Relaxed structures: P-62m Pd2Si(11-21) on Fm-3m Pd(111)

1 cell of Pd2Si(11-21) on 8 of Pd(111), with [2-1-1-3] along [2-31]; the film is strained by +0.3% and −1.6% in the plane and +1.1% along its normal. The learned potential PET-MAD placed the film on the substrate, for up to three pairs of terminations. DFT then relaxed up to 6 Å on each side of the interface, with the rest of the substrate held and the rest of the film rigid, and the same atoms of each slab alone.

The strained slab of P-62m Pd2Si(11-21) alone (30 Pd and 15 Si atoms), relaxed in r2SCAN+rVV10:
45
Lattice="-1.3779 7.1597 0 -6.8894 -2.3866 0 0 0 24" pbc="T T F"
Si -6.552 0.001 6.839
Si -4.723 3.314 6.815
Pd -2.332 3.448 6.831
Pd -6.905 4.987 6.818
Pd -4.27 0.899 7.118
Pd -1.394 0.853 7.193
Pd -4.212 5.57 7.181
Si -1.88 5.834 7.314
Pd -6.697 2.248 7.609
Si -4.625 -1.002 8.773
Si -2.808 2.095 8.795
Pd -7.242 -0.006 9.267
Pd -5.009 3.893 9.265
Pd -2.263 4.429 9.445
Pd -7.738 4.506 9.442
Pd -2.307 -0.282 9.635
Pd -4.715 1.127 9.943
Si -6.819 2.342 10.086
Si -0.554 0.826 11.299
Si -3.756 4.829 11.298
Pd -4.833 -1.301 11.429
Pd -2.674 2.434 11.426
Pd -6.853 0.678 11.897
Pd -5.396 3.197 11.898
Pd -1.349 5.544 11.957
Pd -2.365 -0.232 12.429
Si -4.505 1.002 12.445
Si -1.562 3.55 13.619
Si -6.614 4.343 13.619
Pd -0.464 1.234 13.957
Pd -4.059 4.549 13.956
Pd -4.644 -0.593 14.243
Pd -3.194 1.924 14.242
Pd -6.039 1.886 14.337
Pd -1.571 5.675 14.701
Si -2.287 -0.273 14.928
Pd -1.597 3.217 16.122
Pd -6.342 4.534 16.122
Si -6.051 -0.238 16.184
Si -4.206 2.97 16.178
Pd -3.738 0.566 16.639
Pd -0.796 0.518 16.705
Pd -3.608 5.202 16.705
Pd -6.117 1.932 17.148
Si -1.255 5.49 17.107
